Relaxed structures from a DFT study of Sb on Si's site at the single Shockley stacking fault (3,1) on (0001) in SiC (P63mc); 4H polytype

They can include metastable forms, forms that only their symmetry keeps from distorting, and reference structures, such as a clean host or a free molecule. Many lattices were held, and may come from another functional. Learned potentials proposed many of the starting structures, and made any amorphous part.

A periodic cell with the fault and a point defect at one site (144 C, 1 Sb and 143 Si atoms, charge +1), relaxed in r2SCAN:
288
Lattice="9.2277 -5.3276 0 0 10.6552 0 -1.538 -0.8879 30.2142" pbc="T T T"
Si 4.615 -2.664 0.011
Si 7.691 -2.664 0.012
Si 0.001 -0.001 0.011
Si 3.077 -0.001 0.011
Si 6.153 -0.001 0.011
Si 1.538 2.663 0.011
Si 4.615 2.663 0.011
Si 7.691 2.663 0.011
Si 0.001 5.327 0.011
Si 3.077 5.328 0.011
Si 6.153 5.328 0.011
Si 1.539 7.991 0.012
C 4.615 -2.664 1.899
C 7.691 -2.664 1.9
C 0.001 0 1.899
C 3.077 0 1.899
C 6.153 0 1.899
C 1.539 2.664 1.899
C 4.615 2.664 1.899
C 7.691 2.664 1.899
C 0.002 5.328 1.899
C 3.077 5.328 1.899
C 6.153 5.328 1.899
C 1.539 7.991 1.9
Si 7.691 -4.44 2.524
Si 3.077 -1.776 2.523
Si 6.153 -1.776 2.524
Si 1.539 0.888 2.523
Si 4.615 0.888 2.523
Si 7.691 0.888 2.523
Si 0.001 3.552 2.523
Si 3.077 3.552 2.523
Si 6.153 3.552 2.523
Si 1.539 6.216 2.524
Si 4.615 6.216 2.523
Si 0.001 8.879 2.524
C 7.691 -4.439 4.408
C 3.077 -1.775 4.408
C 6.153 -1.775 4.408
C 1.539 0.888 4.407
C 4.615 0.888 4.407
C 7.691 0.888 4.407
C 0.001 3.552 4.408
C 3.077 3.552 4.407
C 6.153 3.552 4.407
C 1.539 6.216 4.408
C 4.615 6.216 4.407
C 0.001 8.88 4.408
Si 6.153 -3.551 5.036
Si 1.539 -0.888 5.036
Si 4.615 -0.888 5.036
Si 7.691 -0.888 5.036
Si 0.001 1.776 5.036
Si 3.077 1.776 5.036
Si 6.153 1.776 5.036
Si 1.539 4.44 5.036
Si 4.615 4.44 5.036
Si 7.691 4.44 5.036
Si 0.001 7.104 5.036
Si 3.077 7.104 5.036
C 6.152 -3.551 6.929
C 1.538 -0.888 6.928
C 4.614 -0.888 6.928
C 7.69 -0.888 6.928
C 0 1.776 6.928
C 3.076 1.776 6.929
C 6.152 1.776 6.928
C 1.538 4.44 6.928
C 4.614 4.44 6.928
C 7.69 4.44 6.928
C 0 7.104 6.929
C 3.076 7.104 6.928
Si 7.69 -4.44 7.548
Si 3.076 -1.775 7.548
Si 6.152 -1.775 7.548
Si 1.538 0.888 7.548
Si 4.614 0.888 7.548
Si 7.69 0.888 7.548
Si 0.001 3.552 7.548
Si 3.076 3.552 7.548
Si 6.152 3.552 7.548
Si 1.539 6.216 7.548
Si 4.614 6.216 7.548
Si 0 8.88 7.548
C 7.69 -4.439 9.436
C 3.076 -1.775 9.436
C 6.152 -1.775 9.436
C 1.539 0.889 9.437
C 4.614 0.889 9.437
C 7.69 0.888 9.436
C 0.001 3.552 9.436
C 3.076 3.552 9.437
C 6.152 3.552 9.436
C 1.539 6.216 9.436
C 4.614 6.216 9.436
C 0 8.88 9.436
Si 4.615 -2.663 10.06
Si 7.691 -2.663 10.06
Si 0.001 0.001 10.061
Si 3.077 0.001 10.062
Si 6.152 0.001 10.061
Si 1.539 2.664 10.062
Si 4.614 2.664 10.062
Si 7.69 2.664 10.06
Si 0.001 5.328 10.06
Si 3.077 5.328 10.061
Si 6.152 5.328 10.06
Si 1.539 7.992 10.06
C 4.615 -2.662 11.956
C 7.691 -2.663 11.956
C 0.002 0.001 11.958
C 3.077 0.001 11.959
C 6.152 0.001 11.958
C 1.539 2.665 11.959
C 4.615 2.665 11.959
C 7.69 2.664 11.956
C 0.002 5.328 11.956
C 3.077 5.328 11.958
C 6.152 5.328 11.956
C 1.539 7.993 11.956
Si 7.69 -4.439 12.572
Si 3.077 -1.776 12.573
Si 6.154 -1.775 12.571
Si 1.54 0.889 12.575
Si 4.614 0.889 12.575
Si 7.692 0.888 12.572
Si 0.001 3.553 12.573
Si 3.077 3.552 12.575
Si 6.154 3.553 12.573
Si 1.539 6.218 12.571
Si 4.615 6.218 12.572
Si 0 8.88 12.571
C 7.689 -4.441 14.464
C 3.077 -1.775 14.466
C 6.156 -1.776 14.463
C 1.539 0.889 14.472
C 4.615 0.889 14.472
C 7.694 0.887 14.464
C 0.001 3.553 14.466
C 3.077 3.553 14.472
C 6.153 3.553 14.466
C 1.54 6.219 14.463
C 4.615 6.22 14.464
C -0.001 8.879 14.464
Si 6.153 -3.551 15.082
Si 1.535 -0.892 15.078
Si 4.62 -0.892 15.078
Si 7.691 -0.887 15.084
Si -0.005 1.775 15.078
Si 3.077 1.777 15.089
Si 6.159 1.775 15.078
Si 1.537 4.447 15.078
Si 4.617 4.447 15.078
Si 7.691 4.44 15.084
Si 0.001 7.104 15.082
Si 3.077 7.104 15.084
C 6.152 -3.552 16.977
C 1.53 -0.897 16.97
C 4.622 -0.897 16.97
C 7.689 -0.887 16.982
C -0.011 1.773 16.97
C 3.076 1.776 17.009
C 6.164 1.773 16.971
C 7.692 4.44 16.982
C 1.535 4.451 16.97
C 4.618 4.451 16.97
C 0 7.103 16.977
C 3.076 7.102 16.982
Si 4.616 -2.673 17.605
Si 7.682 -2.662 17.605
Si 0 0 17.604
Si 3.076 -0.035 17.564
Si 6.152 0 17.604
Si 1.508 2.681 17.564
Si 4.645 2.681 17.564
Si 7.699 2.666 17.605
Si -0.006 5.333 17.605
Si 3.076 5.327 17.604
Si 6.159 5.334 17.605
Si 1.536 7.983 17.605
C 4.618 -2.69 19.506
C 7.665 -2.656 19.506
C 3.075 -0.163 19.454
C 0.008 0.004 19.509
C 6.143 0.004 19.509
C 1.397 2.743 19.454
C 4.753 2.744 19.454
C 7.713 2.671 19.506
C -0.02 5.343 19.506
C 3.075 5.317 19.509
C 6.171 5.343 19.506
C 1.533 7.965 19.506
Si 6.151 -3.553 20.144
Si 1.511 -0.939 20.145
Si 4.639 -0.939 20.145
Si 7.683 -0.886 20.143
Si -0.057 1.777 20.145
Si 6.208 1.777 20.145
Si 7.695 4.442 20.143
Si 1.507 4.486 20.145
Si 4.643 4.486 20.145
Si -0.001 7.102 20.144
Si 3.075 7.096 20.143
Sb 3.075 1.775 20.15
C 6.151 -3.553 22.038
C 1.539 -0.891 22.038
C 4.611 -0.891 22.038
C 7.686 -0.888 22.036
C -0.001 1.777 22.038
C 6.151 1.777 22.038
C 1.535 4.437 22.038
C 4.615 4.437 22.038
C 7.692 4.44 22.036
C -0.001 7.102 22.038
C 3.075 7.099 22.036
C 3.075 1.774 22.216
Si 4.613 -2.672 22.673
Si 7.683 -2.662 22.673
Si -0.001 -0.002 22.673
Si 3.075 -0.04 22.72
Si 6.152 -0.002 22.672
Si 1.503 2.682 22.72
Si 4.647 2.682 22.72
Si 7.695 2.666 22.673
Si -0.007 5.329 22.673
Si 3.075 5.327 22.673
Si 6.157 5.329 22.673
Si 1.538 7.983 22.673
C 4.613 -2.667 24.554
C 7.688 -2.664 24.554
C 0.001 -0.001 24.553
C 3.075 -0.013 24.582
C 6.15 -0.001 24.553
C 1.528 2.668 24.582
C 4.624 2.668 24.582
C 7.691 2.664 24.554
C -0.002 5.326 24.554
C 3.076 5.325 24.554
C 6.154 5.326 24.554
C 1.539 7.988 24.555
Si 7.69 -4.439 25.193
Si 3.076 -1.788 25.206
Si 6.15 -1.778 25.193
Si 1.534 0.884 25.204
Si 4.618 0.884 25.204
Si 7.689 0.889 25.192
Si -0.01 3.556 25.206
Si 3.076 3.555 25.204
Si 6.161 3.556 25.206
Si 1.536 6.213 25.192
Si 4.615 6.213 25.192
Si 0.002 8.878 25.192
C 7.691 -4.44 27.08
C 3.076 -1.781 27.088
C 6.151 -1.777 27.08
C 1.538 0.887 27.086
C 4.615 0.887 27.086
C 7.69 0.888 27.08
C -0.003 3.553 27.088
C 3.076 3.552 27.086
C 6.156 3.553 27.088
C 1.538 6.214 27.08
C 4.615 6.214 27.08
C 0.002 8.878 27.08
Si 4.615 -2.667 27.712
Si 7.688 -2.664 27.712
Si 0 -0.002 27.711
Si 3.076 -0.003 27.713
Si 6.153 -0.001 27.711
Si 1.537 2.664 27.713
Si 4.616 2.664 27.713
Si 7.692 2.663 27.712
Si -0.001 5.329 27.712
Si 3.076 5.328 27.711
Si 6.154 5.328 27.712
Si 1.538 7.989 27.712
C 4.616 -2.665 29.592
C 7.69 -2.665 29.592
C 0 -0.001 29.592
C 3.077 -0.001 29.593
C 6.153 -0.001 29.592
C 1.539 2.664 29.593
C 4.615 2.664 29.592
C 7.692 2.663 29.592
C 0.001 5.328 29.592
C 3.077 5.328 29.592
C 6.153 5.328 29.592
C 1.538 7.99 29.592

A periodic cell with the fault and a point defect at one site (144 C, 1 Sb and 143 Si atoms, charge +1), relaxed in r2SCAN:
288
Lattice="9.2277 -5.3276 0 0 10.6552 0 -1.538 -0.8879 30.2142" pbc="T T T"
C 3.218 -0.081 1.835
C 1.539 2.828 1.835
C 9.088 5.247 1.835
C 4.633 -2.679 1.886
C 7.697 -2.667 1.888
C 6.176 -0.007 1.887
C 7.672 2.648 1.886
C 4.608 2.661 1.887
C 6.129 5.321 1.886
C -0.004 5.353 1.887
C 3.082 5.353 1.887
C 1.539 7.999 1.887
Si 7.634 -4.437 2.52
Si 3.104 -1.825 2.52
Si 6.157 -1.778 2.518
Sb 1.539 0.889 2.521
Si 4.672 0.89 2.52
Si 7.691 0.889 2.519
Si -0.029 3.601 2.52
Si 3.107 3.601 2.52
Si 6.148 3.55 2.518
Si 1.539 6.221 2.518
Si 4.615 6.216 2.519
Si -0.026 8.83 2.52
C 7.69 -4.439 4.407
C 3.077 -1.776 4.407
C 6.153 -1.776 4.405
C 4.615 0.888 4.406
C 7.69 0.888 4.406
C 0.001 3.552 4.407
C 3.076 3.552 4.407
C 6.152 3.552 4.405
C 1.538 6.216 4.405
C 4.614 6.216 4.406
C 0.001 8.88 4.407
C 1.538 0.888 4.582
Si 6.147 -3.55 5.048
Si 4.617 -0.889 5.048
Si 7.686 -0.884 5.048
Si 6.157 1.778 5.048
Si 1.538 4.443 5.048
Si 4.618 4.443 5.048
Si 7.687 4.438 5.048
Si -0.001 7.099 5.048
Si 3.077 7.099 5.048
Si 1.539 -0.925 5.091
Si -0.032 1.795 5.092
Si 3.109 1.795 5.092
C 6.151 -3.552 6.935
C 4.613 -0.887 6.937
C 7.689 -0.887 6.935
C 6.153 1.776 6.935
C 1.538 4.439 6.937
C 4.614 4.44 6.935
C 7.691 4.44 6.937
C -0.001 7.103 6.935
C 3.076 7.102 6.935
C 1.538 -0.899 6.961
C -0.01 1.782 6.961
C 3.086 1.782 6.961
Si 7.682 -4.441 7.577
Si 3.081 -1.782 7.577
Si 6.152 -1.776 7.567
Si 1.538 0.888 7.577
Si 4.621 0.886 7.577
Si 7.69 0.888 7.567
Si -0.002 3.559 7.577
Si 3.078 3.559 7.577
Si 6.152 3.552 7.567
Si 1.538 6.216 7.567
Si 4.614 6.215 7.567
Si -0.005 8.874 7.577
C 6.153 -1.776 9.448
C 7.69 0.888 9.448
C 6.151 3.551 9.448
C 1.538 6.217 9.448
C 4.614 6.215 9.448
C 7.687 -4.441 9.454
C 3.079 -1.777 9.453
C 1.538 0.888 9.453
C 4.616 0.886 9.453
C 0 3.555 9.454
C 3.076 3.555 9.454
C -0.002 8.878 9.453
Si 4.616 -2.665 10.086
Si 7.69 -2.664 10.086
Si -0.001 -0.001 10.087
Si 3.077 -0.001 10.087
Si 6.154 -0.001 10.086
Si 1.538 2.665 10.087
Si 4.614 2.664 10.086
Si 7.688 2.663 10.086
Si 0 5.33 10.086
Si 3.076 5.33 10.086
Si 6.15 5.326 10.086
Si 1.538 7.991 10.086
C 4.616 -2.664 11.973
C 7.691 -2.664 11.973
C 0 0 11.973
C 3.076 0 11.973
C 6.153 -0.001 11.973
C 1.538 2.664 11.973
C 4.614 2.664 11.973
C 7.689 2.663 11.973
C 0.001 5.329 11.973
C 3.076 5.329 11.973
C 6.151 5.327 11.973
C 1.538 7.992 11.973
Si 7.69 -4.44 12.599
Si 3.077 -1.776 12.599
Si 6.153 -1.776 12.6
Si 1.538 0.888 12.6
Si 4.615 0.888 12.599
Si 7.69 0.888 12.6
Si 0 3.552 12.599
Si 3.076 3.553 12.599
Si 6.151 3.551 12.6
Si 1.538 6.217 12.6
Si 4.614 6.216 12.6
Si 0 8.879 12.599
C 7.69 -4.44 14.482
C 3.076 -1.776 14.482
C 6.152 -1.776 14.483
C 1.538 0.888 14.483
C 4.614 0.888 14.482
C 7.69 0.888 14.483
C 0 3.552 14.482
C 3.076 3.552 14.482
C 6.152 3.552 14.483
C 1.538 6.216 14.483
C 4.614 6.216 14.483
C 0 8.88 14.482
Si 6.152 -3.552 15.109
Si 1.538 -0.888 15.108
Si 4.614 -0.888 15.108
Si 7.69 -0.888 15.109
Si 0 1.776 15.108
Si 3.076 1.776 15.108
Si 6.152 1.776 15.109
Si 1.538 4.44 15.108
Si 4.614 4.44 15.109
Si 7.69 4.44 15.108
Si 0 7.104 15.109
Si 3.076 7.104 15.109
C 6.152 -3.552 16.993
C 1.538 -0.888 16.993
C 4.614 -0.888 16.993
C 7.69 -0.888 16.994
C 0 1.776 16.993
C 3.076 1.776 16.993
C 6.152 1.776 16.994
C 1.538 4.44 16.994
C 4.614 4.44 16.994
C 7.69 4.44 16.993
C 0 7.104 16.994
C 3.076 7.104 16.994
Si 4.614 -2.664 17.622
Si 7.69 -2.664 17.622
Si 0 0 17.622
Si 3.076 0 17.622
Si 6.152 0 17.622
Si 1.538 2.664 17.622
Si 4.614 2.664 17.622
Si 7.69 2.664 17.622
Si 0 5.328 17.622
Si 3.076 5.328 17.622
Si 6.152 5.328 17.622
Si 1.538 7.992 17.622
C 4.614 -2.664 19.514
C 7.69 -2.664 19.514
C -0.001 0 19.514
C 3.075 0 19.513
C 6.151 0 19.513
C 1.537 2.664 19.514
C 4.613 2.664 19.514
C 7.689 2.664 19.514
C 0 5.328 19.513
C 3.075 5.328 19.513
C 6.152 5.328 19.514
C 1.537 7.992 19.514
Si 6.151 -3.552 20.138
Si 1.537 -0.888 20.139
Si 4.613 -0.888 20.138
Si 7.689 -0.888 20.138
Si 0 1.776 20.139
Si 3.075 1.776 20.139
Si 6.151 1.776 20.138
Si 1.537 4.439 20.138
Si 4.613 4.44 20.138
Si 7.689 4.44 20.139
Si -0.001 7.104 20.139
Si 3.075 7.104 20.138
C 6.151 -3.552 22.032
C 1.537 -0.888 22.033
C 4.612 -0.888 22.032
C 7.689 -0.888 22.032
C -0.001 1.776 22.033
C 3.075 1.776 22.033
C 6.151 1.776 22.032
C 1.537 4.439 22.032
C 4.613 4.44 22.032
C 7.689 4.44 22.033
C -0.001 7.103 22.032
C 3.074 7.104 22.032
Si 4.613 -2.664 22.649
Si 6.151 0 22.649
Si 4.613 2.664 22.649
Si -0.001 5.327 22.649
Si 3.075 5.327 22.649
Si 7.689 -2.664 22.651
Si -0.001 0 22.651
Si 3.075 0 22.651
Si 1.537 2.664 22.651
Si 7.689 2.664 22.651
Si 6.151 5.328 22.651
Si 1.537 7.991 22.651
C 4.613 -2.663 24.539
C 7.689 -2.664 24.542
C -0.001 0 24.543
C 3.075 0.001 24.542
C 6.151 0 24.539
C 1.538 2.664 24.542
C 4.614 2.664 24.539
C 7.69 2.664 24.542
C -0.001 5.327 24.539
C 3.075 5.328 24.539
C 6.151 5.328 24.542
C 1.537 7.991 24.542
Si 7.69 -4.44 25.166
Si 3.076 -1.776 25.164
Si 6.15 -1.775 25.162
Si 1.537 0.888 25.166
Si 4.614 0.889 25.162
Si 7.689 0.887 25.162
Si -0.001 3.552 25.164
Si 3.077 3.553 25.162
Si 6.151 3.552 25.164
Si 1.537 6.214 25.162
Si 4.612 6.217 25.162
Si 0 8.88 25.166
C 7.69 -4.439 27.068
C 3.077 -1.776 27.062
C 6.149 -1.774 27.059
C 1.538 0.889 27.068
C 4.617 0.891 27.059
C 7.69 0.885 27.059
C 0 3.553 27.063
C 3.08 3.554 27.06
C 6.152 3.552 27.062
C 1.538 6.212 27.059
C 4.611 6.218 27.059
C 0 8.88 27.068
Si 4.614 -2.663 27.679
Si 7.685 -2.658 27.671
Si 0.001 0.001 27.683
Si 3.083 0.002 27.671
Si 6.152 0.001 27.676
Si 1.543 2.669 27.671
Si 4.615 2.665 27.679
Si 7.688 2.658 27.671
Si 0 5.328 27.679
Si 3.076 5.328 27.676
Si 6.146 5.33 27.671
Si 1.54 7.986 27.671
C 4.616 -2.663 29.575
C 7.682 -2.654 29.563
C 0.001 0.001 29.603
C 3.089 0.004 29.563
C 6.153 0.001 29.57
C 1.548 2.674 29.563
C 4.614 2.664 29.575
C 7.687 2.652 29.563
C 0.001 5.33 29.575
C 3.077 5.329 29.57
C 6.141 5.331 29.563
C 1.542 7.98 29.563
Si 6.152 -3.551 30.198
Si 1.57 -0.905 30.157
Si 4.623 -0.889 30.199
Si 7.688 -0.879 30.199
Si 0.001 1.813 30.157
Si 3.078 1.777 30.197
Si 6.147 1.771 30.199
Si 1.541 4.449 30.199
Si 4.607 4.439 30.199
Si 7.66 4.423 30.157
Si 0.001 7.104 30.198
Si 3.083 7.098 30.199

A periodic cell with the fault and a point defect at one site (144 C, 1 Sb and 143 Si atoms, charge +1), relaxed in r2SCAN:
288
Lattice="9.2277 -5.3276 0 0 10.6552 0 -1.538 -0.8879 30.2142" pbc="T T T"
Si 4.609 -2.659 0.002
Si 7.661 -2.615 0.002
Sb 0.001 0.001 0.001
Si 3.134 0.003 0.002
Si 6.153 0.001 0
Si 7.665 2.614 0.002
Si 1.57 2.712 0.002
Si 4.621 2.668 0.002
Si 0.001 5.321 0.002
Si 3.077 5.329 0
Si 6.096 5.331 0.002
Si 1.565 7.942 0.002
C 4.613 -2.662 1.895
C 7.689 -2.665 1.895
C 3.077 0.004 1.895
C 6.154 0.001 1.895
C 1.542 2.663 1.895
C 4.618 2.666 1.895
C 7.694 2.664 1.895
C 0.002 5.326 1.895
C 3.078 5.329 1.895
C 6.154 5.331 1.895
C 1.537 7.991 1.895
C 0.002 0.001 2.07
Si 3.078 -1.775 2.529
Si 6.148 -1.772 2.53
Si 4.621 0.892 2.53
Si 7.692 0.883 2.53
Si 0.002 3.553 2.529
Si 3.083 3.555 2.53
Si 6.153 3.552 2.529
Si 1.539 6.21 2.53
Si 4.61 6.22 2.53
Si 7.658 -4.42 2.575
Si 1.573 0.908 2.575
Si 0.001 8.842 2.575
C 7.682 -4.433 4.438
C 3.076 -1.774 4.41
C 6.151 -1.775 4.411
C 1.549 0.895 4.438
C 4.617 0.891 4.411
C 7.692 0.887 4.411
C 0.002 3.551 4.41
C 3.079 3.553 4.411
C 6.155 3.554 4.41
C 1.539 6.215 4.411
C 4.614 6.218 4.411
C 0.001 8.869 4.438
Si 4.615 -0.885 5.049
Si 7.69 -0.888 5.049
Si 6.155 1.776 5.049
Si 1.541 4.439 5.049
Si 4.616 4.442 5.049
Si 3.075 7.104 5.049
Si 6.144 -3.545 5.062
Si 1.543 -0.889 5.06
Si 0.002 1.781 5.06
Si 3.087 1.782 5.062
Si 7.687 4.438 5.06
Si 0.001 7.094 5.062
C 6.149 -3.549 6.944
C 1.539 -0.888 6.942
C 4.614 -0.886 6.936
C 7.69 -0.888 6.936
C 0.001 1.777 6.942
C 3.08 1.779 6.944
C 6.154 1.777 6.936
C 1.539 4.439 6.936
C 4.615 4.441 6.936
C 7.69 4.44 6.943
C 0.001 7.1 6.944
C 3.075 7.104 6.936
Si 7.689 -4.438 7.569
Si 3.078 -1.776 7.567
Si 6.151 -1.773 7.568
Si 1.54 0.889 7.569
Si 4.617 0.889 7.568
Si 7.69 0.887 7.568
Si 0.001 3.554 7.567
Si 3.078 3.554 7.568
Si 6.151 3.552 7.567
Si 1.539 6.214 7.568
Si 4.612 6.216 7.568
Si 0.001 8.878 7.569
C 7.69 -4.439 9.449
C 3.077 -1.775 9.448
C 6.152 -1.774 9.449
C 1.539 0.889 9.449
C 4.615 0.888 9.449
C 7.69 0.888 9.449
C 0.001 3.553 9.448
C 3.077 3.553 9.449
C 6.152 3.552 9.448
C 1.539 6.216 9.449
C 4.614 6.216 9.449
C 0.001 8.88 9.449
Si 4.615 -2.663 10.081
Si 7.69 -2.663 10.081
Si 0.001 0.001 10.081
Si 3.077 0.001 10.081
Si 6.153 0.001 10.083
Si 1.539 2.665 10.081
Si 4.614 2.664 10.081
Si 7.69 2.664 10.081
Si 0.001 5.329 10.081
Si 3.077 5.328 10.082
Si 6.152 5.328 10.081
Si 1.539 7.992 10.081
C 4.615 -2.663 11.97
C 7.69 -2.663 11.97
C 0 0.001 11.97
C 3.076 0.001 11.97
C 6.152 0.001 11.971
C 1.538 2.665 11.97
C 4.614 2.664 11.97
C 7.69 2.665 11.97
C 0.001 5.329 11.97
C 3.076 5.328 11.971
C 6.152 5.328 11.97
C 1.539 7.992 11.97
Si 7.69 -4.439 12.594
Si 3.077 -1.775 12.594
Si 6.152 -1.775 12.595
Si 1.538 0.889 12.594
Si 4.614 0.888 12.595
Si 7.69 0.889 12.595
Si 0 3.553 12.594
Si 3.076 3.552 12.595
Si 6.152 3.552 12.594
Si 1.539 6.216 12.594
Si 4.614 6.216 12.595
Si 0 8.88 12.594
C 7.69 -4.439 14.48
C 3.076 -1.775 14.48
C 6.153 -1.776 14.48
C 1.538 0.889 14.48
C 4.614 0.889 14.48
C 7.69 0.889 14.48
C 0 3.552 14.48
C 3.076 3.552 14.48
C 6.152 3.552 14.48
C 1.538 6.216 14.48
C 4.614 6.216 14.48
C 0 8.88 14.48
Si 6.152 -3.551 15.103
Si 1.538 -0.887 15.103
Si 4.614 -0.887 15.103
Si 7.69 -0.887 15.103
Si 0 1.776 15.103
Si 3.076 1.776 15.103
Si 6.152 1.776 15.103
Si 1.538 4.441 15.103
Si 4.614 4.44 15.103
Si 7.69 4.44 15.104
Si 0 7.104 15.104
Si 3.076 7.104 15.103
C 6.152 -3.552 16.99
C 1.538 -0.887 16.99
C 4.614 -0.887 16.99
C 7.69 -0.887 16.99
C 0 1.776 16.99
C 3.076 1.776 16.991
C 6.152 1.777 16.99
C 1.538 4.44 16.99
C 4.614 4.44 16.991
C 7.69 4.44 16.991
C 0 7.105 16.991
C 3.076 7.104 16.99
Si 4.614 -2.664 17.616
Si 7.69 -2.663 17.617
Si 0 0 17.617
Si 3.076 0 17.616
Si 6.152 0.001 17.616
Si 1.538 2.664 17.616
Si 4.614 2.664 17.617
Si 7.69 2.664 17.617
Si 0 5.328 17.616
Si 3.076 5.328 17.616
Si 6.152 5.328 17.617
Si 1.538 7.992 17.617
C 4.614 -2.664 19.51
C 7.689 -2.664 19.51
C -0.001 0 19.511
C 3.075 0 19.51
C 6.152 0 19.51
C 1.537 2.664 19.51
C 4.613 2.664 19.511
C 7.689 2.664 19.511
C -0.001 5.328 19.51
C 3.076 5.328 19.51
C 6.151 5.327 19.511
C 1.537 7.992 19.511
Si 6.151 -3.552 20.134
Si 1.537 -0.888 20.134
Si 4.613 -0.888 20.131
Si 7.689 -0.888 20.133
Si -0.001 1.776 20.134
Si 3.075 1.776 20.133
Si 6.151 1.776 20.134
Si 1.537 4.44 20.131
Si 4.613 4.439 20.134
Si 7.689 4.44 20.135
Si -0.001 7.104 20.133
Si 3.075 7.104 20.133
C 6.151 -3.552 22.03
C 1.537 -0.888 22.03
C 4.613 -0.888 22.026
C 7.689 -0.889 22.029
C -0.001 1.776 22.03
C 3.075 1.776 22.029
C 6.151 1.775 22.03
C 1.537 4.44 22.026
C 4.612 4.439 22.03
C 7.689 4.439 22.032
C -0.001 7.103 22.03
C 3.075 7.103 22.029
Si 4.612 -2.662 22.644
Si 7.689 -2.664 22.646
Si 0 0 22.646
Si 3.077 -0.001 22.644
Si 6.15 -0.002 22.644
Si 1.538 2.666 22.644
Si 4.613 2.663 22.646
Si 7.689 2.663 22.646
Si 0 5.326 22.644
Si 3.073 5.327 22.644
Si 6.15 5.328 22.646
Si 1.537 7.991 22.646
C 4.611 -2.661 24.536
C 7.689 -2.664 24.54
C 0.002 0.001 24.541
C 3.079 0 24.536
C 6.149 -0.004 24.536
C 1.539 2.667 24.536
C 4.613 2.664 24.54
C 7.689 2.661 24.541
C 0.001 5.324 24.536
C 3.071 5.328 24.536
C 6.149 5.329 24.541
C 1.537 7.991 24.54
Si 7.689 -4.438 25.158
Si 3.074 -1.774 25.163
Si 6.15 -1.778 25.163
Si 1.547 0.893 25.152
Si 4.616 0.888 25.163
Si 7.689 0.877 25.152
Si 0.001 3.55 25.163
Si 3.077 3.554 25.162
Si 6.15 3.551 25.158
Si 1.535 6.215 25.163
Si 4.604 6.221 25.152
Si 0.001 8.879 25.158
C 1.558 0.899 27.046
C 7.69 0.866 27.046
C 4.595 6.227 27.046
C 7.69 -4.44 27.066
C 3.073 -1.771 27.064
C 6.15 -1.781 27.064
C 4.62 0.889 27.064
C 0.003 3.547 27.064
C 3.08 3.557 27.064
C 6.153 3.553 27.065
C 1.532 6.217 27.064
C 0 8.88 27.065
Si 0.028 0.016 27.633
Si 7.69 2.633 27.632
Si 6.125 5.344 27.633
Si 4.607 -2.658 27.681
Si 7.69 -2.662 27.684
Si 3.085 0.004 27.68
Si 6.151 -0.009 27.681
Si 1.546 2.67 27.68
Si 4.614 2.664 27.684
Si 0.002 5.319 27.681
Si 3.068 5.331 27.68
Si 1.539 7.992 27.684
C 0.143 0.083 29.518
C 7.691 2.501 29.518
C 6.011 5.411 29.518
C 7.691 -2.671 29.582
C 4.595 -2.647 29.576
C 3.101 0.011 29.576
C 6.15 -0.025 29.576
C 1.56 2.68 29.576
C 4.622 2.669 29.582
C 0.004 5.303 29.576
C 3.053 5.339 29.576
C 1.532 7.996 29.582
